Relaxed structures: Fm-3m Xe(100) on Fd-3m Lu2Ti2O7(100)

5 cells of Xe(100) on 2 of Lu2Ti2O7(100), with [031] along [001]; the film is strained by +2.7% and +2.7% in the plane and −3.3% along its normal. The learned potential PET-MAD placed the film on the substrate, for up to three pairs of terminations. DFT then relaxed up to 6 Å on each side of the interface, with the rest of the substrate held and the rest of the film rigid, and the same atoms of each slab alone.

The interface (Lu32O112Ti32Xe30), relaxed in r2SCAN+rVV10:
206
Lattice="7.0265 7.0265 0 -7.0265 7.0265 0 0 0 51.84" pbc="T T F"
O -1.7 2.233 6.529
O -1.7 9.259 6.529
Ti -1.801 3.566 7.716
Ti -1.801 10.592 7.716
Lu -1.485 7.521 7.839
Lu 5.542 7.521 7.839
O -0.823 5.16 8.147
O -0.823 12.186 8.147
O -3.401 4.047 8.387
O 3.625 4.047 8.387
O 1.24 2.646 8.82
O -3.301 7.26 8.763
O 3.726 7.26 8.763
O 1.24 9.673 8.82
O -1.574 2.341 9.043
O -1.574 9.367 9.043
O 0.018 0.213 9.328
O 0.018 7.239 9.328
Lu -3.864 9.193 9.611
Lu 3.162 9.193 9.611
Ti -0.101 5.449 9.937
Ti -0.101 12.476 9.937
Ti 0.147 2.038 10.067
Lu -3.555 5.583 10.06
Lu 3.471 5.583 10.06
Ti 0.147 9.065 10.067
O -5.54 5.775 10.924
O 1.487 5.775 10.924
O -0.007 3.738 10.993
O -1.545 5.717 10.969
O 5.481 5.717 10.969
O -0.007 10.765 10.993
O 1.588 1.591 11.217
O -3.528 3.651 11.2
O 3.498 3.651 11.2
O 1.588 8.618 11.217
O -1.308 1.524 11.393
O -1.308 8.551 11.393
O -3.516 6.974 11.875
O 3.51 6.974 11.875
Lu -1.765 3.48 12.456
Lu 1.813 3.494 12.543
Ti -5.256 7.057 12.479
Ti -1.723 7.146 12.477
Ti 1.77 7.057 12.479
Ti 5.303 7.146 12.477
Lu -1.765 10.507 12.456
Lu 1.813 10.521 12.543
O 0 0 13.32
O 0 7.027 13.32
O 0 3.513 13.729
O -4.98 5.559 13.729
O -2.046 5.559 13.729
O 2.046 5.559 13.729
O 4.98 5.559 13.729
O -4.981 8.494 13.729
O -2.046 8.494 13.729
O 2.046 8.494 13.729
O 4.981 8.494 13.729
O 0 10.54 13.729
O -3.513 3.513 14.138
O 3.513 3.513 14.138
Lu 0 1.757 14.971
Ti -3.513 5.27 14.971
Lu 0 5.27 14.971
Ti 3.513 5.27 14.971
Ti -3.513 8.783 14.971
Lu 0 8.783 14.971
Ti 3.513 8.783 14.971
Lu 0 12.296 14.971
O -3.513 7.027 15.804
O 3.513 7.026 15.804
O 0 0 16.213
O -2.046 2.046 16.213
O 2.046 2.046 16.213
O -4.981 4.981 16.213
O -2.046 4.981 16.213
O 2.046 4.981 16.213
O 4.981 4.981 16.213
O 0 7.027 16.213
O -2.046 9.072 16.213
O 2.046 9.073 16.213
O 0 3.513 16.623
O 0 10.54 16.623
Ti -1.757 3.513 17.456
Ti 1.757 3.513 17.456
Lu -5.27 7.027 17.456
Lu -1.757 7.027 17.456
Lu 1.757 7.027 17.456
Lu 5.27 7.027 17.456
Ti -1.757 10.54 17.456
Ti 1.757 10.54 17.456
O -3.513 3.513 18.288
O 3.513 3.513 18.288
O -1.467 2.046 18.698
O 1.467 2.046 18.698
O -1.467 4.981 18.698
O 1.467 4.981 18.698
O -3.513 7.027 18.698
O 3.513 7.026 18.698
O -1.467 9.072 18.698
O 1.467 9.072 18.698
O -1.467 12.007 18.698
O 1.467 12.007 18.698
O 0 0 19.107
O 0 7.027 19.107
Ti 0 1.757 19.94
Lu -3.513 5.27 19.94
Ti 0 5.27 19.94
Lu 3.513 5.27 19.94
Lu -3.513 8.783 19.94
Ti 0 8.783 19.94
Lu 3.513 8.783 19.94
Ti 0 12.296 19.94
O 0 3.513 20.773
O 0 10.54 20.773
O -1.467 1.467 21.182
O 1.467 1.467 21.182
O -3.513 3.513 21.182
O 3.513 3.513 21.182
O -5.559 5.559 21.182
O -1.467 5.559 21.182
O 1.467 5.559 21.182
O 5.559 5.559 21.182
O -1.467 8.494 21.182
O 1.467 8.494 21.182
O -3.513 7.027 21.591
O 3.513 7.026 21.591
Lu -1.696 3.57 22.345
Lu -1.694 10.6 22.342
Lu 1.756 3.557 22.442
Ti -5.243 6.908 22.433
Ti 1.784 6.909 22.433
Ti -1.754 7.014 22.426
Ti 5.273 7.017 22.427
Lu 1.754 10.579 22.44
O -0.006 0.047 23.043
O -0.006 7.07 23.038
O -4.843 5.488 23.513
O 2.189 5.488 23.509
O -0.013 3.38 23.676
O -1.922 5.43 23.675
O 5.106 5.43 23.672
O -0.017 10.406 23.671
O -5.063 8.364 23.905
O 1.96 8.369 23.894
O -3.499 10.323 23.912
O 3.521 10.325 23.894
O -2.02 8.264 23.985
O 5.012 8.275 23.981
Lu -0.026 1.458 24.805
Ti -3.36 4.999 24.838
Ti 3.671 5.006 24.839
Lu -0.029 8.482 24.797
Ti 3.406 8.627 24.94
Ti -3.618 8.617 24.951
Lu -0.326 4.888 25.225
Lu -0.326 11.92 25.22
O -3.548 6.818 25.572
O 3.474 6.832 25.555
O 1.933 4.7 25.852
O 1.931 11.711 25.858
O -2.226 4.444 26.072
O -6.778 6.811 26.088
O 0.243 6.809 26.081
O -2.223 11.523 26.093
O 0.048 10.024 26.433
O 0.075 3.001 26.455
O 2.677 8.95 26.692
O -4.332 8.956 26.708
Lu -5.017 6.51 27.07
Lu 2.011 6.535 27.061
Ti 1.665 3.469 27.16
Ti 1.634 10.475 27.159
O 1.746 4.808 28.351
O 1.716 11.805 28.354
Xe 5.153 8.095 29.204
Xe -1.669 5.292 29.352
Xe -2.026 10.985 29.596
Xe 1.005 8.331 29.759
Xe -4.838 7.823 30.1
Xe -3.407 4.084 32.95
Xe 0.779 3.039 33.084
Xe -1.754 8.352 33.078
Xe -0.335 12.749 33.059
Xe 2.569 6.899 33.187
Xe 3.819 4.215 36.109
Xe -0.397 5.62 36.109
Xe -4.613 7.026 36.109
Xe 5.224 8.431 36.109
Xe 1.008 9.836 36.109
Xe 1.008 2.81 39.069
Xe -3.208 4.215 39.069
Xe 2.414 7.026 39.069
Xe -1.802 8.431 39.069
Xe -0.397 12.647 39.069
Xe 3.824 4.193 42.08
Xe -0.392 5.598 42.08
Xe -4.608 7.003 42.08
Xe 5.229 8.409 42.08
Xe 1.013 9.814 42.08
Xe 0.99 2.815 45.175
Xe -3.226 4.22 45.175
Xe 2.395 7.031 45.175
Xe -1.821 8.436 45.175
Xe -0.415 12.652 45.175

The strained slab of Fm-3m Xe(100) alone (Xe30), relaxed in r2SCAN+rVV10:
30
Lattice="7.0265 7.0265 0 -7.0265 7.0265 0 0 0 28.8" pbc="T T F"
Xe 3.831 4.22 6.812
Xe -0.38 5.629 6.799
Xe -4.589 7.029 6.798
Xe 5.248 8.43 6.799
Xe 1.031 9.84 6.805
Xe 1.022 2.813 9.899
Xe -3.187 4.219 9.898
Xe 2.436 7.026 9.907
Xe -1.778 8.434 9.905
Xe -0.375 12.65 9.903
Xe 3.849 4.221 12.937
Xe -0.367 5.626 12.937
Xe -4.583 7.032 12.937
Xe 5.254 8.437 12.937
Xe 1.038 9.842 12.937
Xe 1.038 2.816 15.897
Xe -3.177 4.221 15.897
Xe 2.444 7.032 15.897
Xe -1.772 8.437 15.897
Xe -0.367 12.653 15.897
Xe 3.854 4.199 18.907
Xe -0.362 5.604 18.907
Xe -4.578 7.009 18.907
Xe 5.259 8.414 18.907
Xe 1.043 9.82 18.907
Xe 1.02 2.821 22.002
Xe -3.196 4.226 22.002
Xe 2.425 7.037 22.002
Xe -1.79 8.442 22.002
Xe -0.385 12.658 22.002

The interface (Lu32O112Ti32Xe30), relaxed in r2SCAN+rVV10:
206
Lattice="7.0265 7.0265 0 -7.0265 7.0265 0 0 0 53.76" pbc="T T F"
O -2.269 5.097 6.954
O 4.758 5.097 6.954
O -2.276 8.955 6.951
O 4.75 8.955 6.951
Ti -2.33 3.513 7.838
Ti -2.33 10.54 7.838
Lu -1.822 7.032 7.889
Lu 5.204 7.032 7.889
O 3.217 3.514 9.035
O 3.217 10.54 9.035
O -1.39 2.237 9.231
O -1.39 4.782 9.234
O -3.365 7.028 9.245
O 3.661 7.028 9.245
O -1.39 9.263 9.231
O -1.39 11.808 9.234
O -0.033 7.024 9.579
O 6.994 7.024 9.579
Lu -3.449 5.252 10.374
Lu 3.577 5.252 10.374
Lu -3.448 8.806 10.374
Lu 3.578 8.806 10.374
Ti -0.202 1.707 10.457
Ti -0.204 5.31 10.46
Ti -0.202 8.734 10.457
Ti -0.204 12.336 10.46
O 0.046 3.511 11.262
O 0.046 10.538 11.262
O -5.487 5.573 11.435
O 1.54 5.573 11.435
O -5.485 8.482 11.435
O 1.541 8.482 11.435
O -3.477 3.514 11.722
O -1.502 5.577 11.682
O 5.524 5.577 11.682
O -1.502 8.476 11.681
O 5.525 8.476 11.681
O -3.477 10.54 11.722
O -3.496 7.026 12.219
O 3.53 7.026 12.219
Lu 1.743 3.51 12.825
Ti -5.233 7.024 12.783
Ti 1.794 7.024 12.783
Lu 1.743 10.537 12.825
Lu -1.775 3.514 12.932
Lu -1.775 10.54 12.932
Ti -1.75 7.026 13.015
Ti 5.277 7.026 13.015
O 0 0 13.723
O 0 7.027 13.723
O 0 3.513 14.132
O -4.98 5.559 14.132
O -2.046 5.559 14.132
O 2.046 5.559 14.132
O 4.98 5.559 14.132
O -4.981 8.494 14.132
O -2.046 8.494 14.132
O 2.046 8.494 14.132
O 4.981 8.494 14.132
O 0 10.54 14.132
O -3.513 3.513 14.541
O 3.513 3.513 14.541
Lu 0 1.757 15.374
Ti -3.513 5.27 15.374
Lu 0 5.27 15.374
Ti 3.513 5.27 15.374
Ti -3.513 8.783 15.374
Lu 0 8.783 15.374
Ti 3.513 8.783 15.374
Lu 0 12.296 15.374
O -3.513 7.027 16.207
O 3.513 7.026 16.207
O 0 0 16.616
O -2.046 2.046 16.616
O 2.046 2.046 16.616
O -4.981 4.981 16.616
O -2.046 4.981 16.616
O 2.046 4.981 16.616
O 4.981 4.981 16.616
O 0 7.027 16.616
O -2.046 9.072 16.616
O 2.046 9.073 16.616
O 0 3.513 17.026
O 0 10.54 17.026
Ti -1.757 3.513 17.858
Ti 1.757 3.513 17.858
Lu -5.27 7.027 17.858
Lu -1.757 7.027 17.858
Lu 1.757 7.027 17.858
Lu 5.27 7.027 17.858
Ti -1.757 10.54 17.858
Ti 1.757 10.54 17.858
O -3.513 3.513 18.691
O 3.513 3.513 18.691
O -1.467 2.046 19.101
O 1.467 2.046 19.101
O -1.467 4.981 19.101
O 1.467 4.981 19.101
O -3.513 7.027 19.101
O 3.513 7.026 19.101
O -1.467 9.072 19.101
O 1.467 9.072 19.101
O -1.467 12.007 19.101
O 1.467 12.007 19.101
O 0 0 19.51
O 0 7.027 19.51
Ti 0 1.757 20.343
Lu -3.513 5.27 20.343
Ti 0 5.27 20.343
Lu 3.513 5.27 20.343
Lu -3.513 8.783 20.343
Ti 0 8.783 20.343
Lu 3.513 8.783 20.343
Ti 0 12.296 20.343
O 0 3.513 21.176
O 0 10.54 21.176
O -1.467 1.467 21.585
O 1.467 1.467 21.585
O -3.513 3.513 21.585
O 3.513 3.513 21.585
O -5.559 5.559 21.585
O -1.467 5.559 21.585
O 1.467 5.559 21.585
O 5.559 5.559 21.585
O -1.467 8.494 21.585
O 1.467 8.494 21.585
O -3.513 7.027 21.994
O 3.513 7.026 21.994
Ti -5.268 7.026 22.701
Ti 1.759 7.026 22.703
Lu 1.737 3.513 22.766
Lu 1.736 10.538 22.765
Lu -1.774 3.522 22.891
Ti -1.728 7.03 22.932
Ti 5.296 7.031 22.932
Lu -1.775 10.546 22.89
O -7.012 7.025 23.495
O 0.015 7.027 23.495
O 0.041 3.517 23.959
O -5.03 5.565 24.023
O 1.995 5.567 24.03
O -5.033 8.49 24.024
O 1.993 8.49 24.029
O 0.041 10.541 23.957
O -1.964 5.559 24.267
O 5.058 5.56 24.267
O -1.966 8.494 24.268
O 5.059 8.492 24.269
O -3.475 3.513 24.412
O -3.477 10.54 24.408
Ti -3.722 5.301 25.247
Ti -3.724 8.754 25.248
Lu 0.08 1.777 25.288
Lu 0.084 5.255 25.294
Ti 3.304 5.303 25.254
Lu 0.08 8.805 25.293
Ti 3.301 8.752 25.254
Lu 0.081 12.286 25.284
O -3.603 7.027 26.11
O 3.418 7.028 26.119
O -6.835 7.031 26.395
O 0.194 7.03 26.402
O 2.108 11.803 26.448
O 2.108 2.246 26.455
O 2.114 4.768 26.455
O 2.108 9.28 26.46
O -0.31 3.513 26.605
O -0.318 10.55 26.597
Ti 1.129 3.514 27.829
Lu -5.348 7.038 27.794
Lu 1.664 7.041 27.819
Ti 1.119 10.555 27.823
O 1.172 1.921 28.706
O 1.153 5.106 28.702
O 1.134 8.968 28.7
O 1.162 12.147 28.697
Xe -2.381 8.784 31.121
Xe 6.138 6.146 31.416
Xe -3.669 4.55 31.519
Xe 2.006 7.266 31.577
Xe 0.45 3.278 31.878
Xe 0.499 10.239 34.514
Xe 3.405 4.591 34.605
Xe -0.953 6.119 34.623
Xe -5.103 7.409 34.59
Xe 4.697 8.817 34.662
Xe 0.51 3.221 37.602
Xe -3.706 4.627 37.602
Xe 1.915 7.437 37.602
Xe -2.301 8.842 37.602
Xe -0.895 13.059 37.602
Xe 3.32 4.627 40.561
Xe -0.895 6.032 40.561
Xe -5.111 7.437 40.561
Xe 4.726 8.842 40.561
Xe 0.51 10.248 40.561
Xe 0.515 3.199 43.572
Xe -3.701 4.604 43.572
Xe 1.92 7.415 43.572
Xe -2.296 8.82 43.572
Xe -0.891 13.036 43.572
Xe 3.302 4.632 46.667
Xe -0.914 6.037 46.667
Xe -5.13 7.442 46.667
Xe 4.707 8.848 46.667
Xe 0.492 10.253 46.667
